Relaxed structures: β-Al0.25In0.5Ga1.25O3/β-Al0.75In0.5Ga0.75O3 on β-Al0.25In0.5Ga1.25O3(−201)

Each layer is strained to the substrate's lattice, and an alloy is one ordered cell. In a superlattice, the layers' middles were held while the interfaces relaxed.

Bulk beta-Al0.75In0.5Ga0.75O3, strained in its (-201) plane (Al0.75In0.5Ga0.75O3), relaxed in r2SCAN:
{"group": "Pm", "cell": {"a": 5.858, "b": 3.117, "c": 12.398, "beta": 101.99}, "sites": [["Al", "1a", 0.2119, 0, 0.9177], ["Al", "1b", 0.2971, 0.5, 0.1446], ["Al", "1b", 0.7087, 0.5, 0.8533], ["Ga", "1a", 0.7911, 0, 0.0839], ["Ga", "1b", 0.1947, 0.5, 0.404], ["Ga", "1b", 0.8038, 0.5, 0.5961], ["In", "1a", 0.335, 0, 0.6667], ["In", "1a", 0.6634, 0, 0.3353], ["O", "1a", 0.106, 0, 0.1483], ["O", "1a", 0.2551, 0, 0.4861], ["O", "1a", 0.4528, 0, 0.8451], ["O", "1a", 0.5384, 0, 0.156], ["O", "1a", 0.7414, 0, 0.5145], ["O", "1a", 0.9054, 0, 0.8536], ["O", "1b", 0.1023, 0.5, 0.6699], ["O", "1b", 0.2499, 0.5, 0.9915], ["O", "1b", 0.3984, 0.5, 0.3076], ["O", "1b", 0.6026, 0.5, 0.6938], ["O", "1b", 0.746, 0.5, 0.0033], ["O", "1b", 0.896, 0.5, 0.3287]]}

A superlattice of the two layers (12 Al, 24 Ga, 12 In and 72 O atoms), relaxed in r2SCAN:
120
Lattice="15.1875 0 0 0 3.117 0 5.9491 0 28.2982" pbc="T T T"
In 5.088 0 0.015
In 10.109 0 0.014
Al 2.248 1.558 0.039
O 13.575 0 0.916
O 11.264 1.558 1.013
O 3.183 0 1.091
O 5.868 1.558 1.151
O 8.394 0 1.342
O 0.856 1.558 1.251
Ga 15.211 0 1.809
Ga 7.532 1.558 1.856
Ga 11.22 1.558 2.875
Ga 3.432 0 2.957
O 10.352 0 3.38
O 2.63 1.558 3.536
O 12.875 1.558 3.594
O 15.501 0 3.68
O 7.532 1.558 3.709
O 5.102 0 3.773
In 8.646 0 4.742
Al 1.242 1.558 4.747
In 13.61 0 4.767
Ga 5.768 1.558 4.766
O 1.887 0 5.679
O 6.745 0 5.843
O 14.762 1.558 5.778
O 9.397 1.558 5.898
O 4.329 1.558 6.031
O 11.912 0 6.099
Ga 3.509 0 6.587
Ga 11.05 1.558 6.614
Ga 14.737 1.558 7.636
Ga 6.958 0 7.711
O 13.873 0 8.146
O 6.15 1.558 8.285
O 16.398 1.558 8.347
O 3.831 0 8.448
O 8.626 0 8.53
O 11.052 1.558 8.466
In 12.161 0 9.488
In 17.126 0 9.529
Al 4.766 1.558 9.503
Ga 9.288 1.558 9.523
O 5.41 0 10.44
O 3.097 1.558 10.531
O 10.262 0 10.588
O 12.906 1.558 10.645
O 15.429 0 10.845
O 7.849 1.558 10.785
Ga 14.562 1.558 11.347
Ga 7.036 0 11.351
Ga 3.08 1.558 12.386
Ga 10.47 0 12.453
O 17.398 0 12.89
O 9.669 1.558 13.023
O 4.736 1.558 13.108
O 7.369 0 13.211
O 14.553 1.558 13.193
O 12.128 0 13.285
In 15.664 0 14.203
In 5.48 0 14.279
Al 8.324 1.558 14.281
Ga 12.784 1.558 14.277
O 9.011 0 15.2
O 13.769 0 15.318
O 6.642 1.558 15.281
O 16.401 1.558 15.373
O 11.318 1.558 15.538
O 3.75 0 15.589
Al 10.599 0 16.049
Ga 18.056 1.558 16.076
Ga 6.579 1.558 17.133
Ga 14.036 0 17.179
O 5.697 0 17.608
O 13.214 1.558 17.715
O 10.891 0 17.845
O 8.237 1.558 17.831
O 17.991 1.558 17.929
O 15.667 0 18.053
In 19.151 0 18.908
In 9.024 0 18.96
Al 11.863 1.558 18.952
Al 16.31 1.558 18.981
O 12.56 0 19.869
O 10.191 1.558 19.948
O 17.252 0 20.001
O 4.73 1.558 20.058
O 14.896 1.558 20.191
O 7.277 0 20.265
Al 14.161 0 20.704
Ga 6.396 1.558 20.75
Ga 10.106 1.558 21.804
Ga 17.556 0 21.858
O 9.223 0 22.275
O 16.742 1.558 22.401
O 14.421 0 22.509
O 11.76 1.558 22.509
O 6.33 1.558 22.606
O 19.191 0 22.728
In 7.494 0 23.596
In 12.554 0 23.628
Al 15.385 1.558 23.628
Al 19.835 1.558 23.657
O 16.082 0 24.541
O 13.714 1.558 24.628
O 5.593 0 24.688
O 8.265 1.558 24.745
O 18.421 1.558 24.869
O 10.805 0 24.951
Al 17.68 0 25.374
Ga 9.93 1.558 25.45
Ga 5.904 0 26.55
Ga 13.623 1.558 26.486
O 12.745 0 26.963
O 20.271 1.558 27.096
O 17.93 0 27.181
O 15.282 1.558 27.18
O 9.877 1.558 27.311
O 7.549 0 27.407
Al 18.872 1.558 28.281
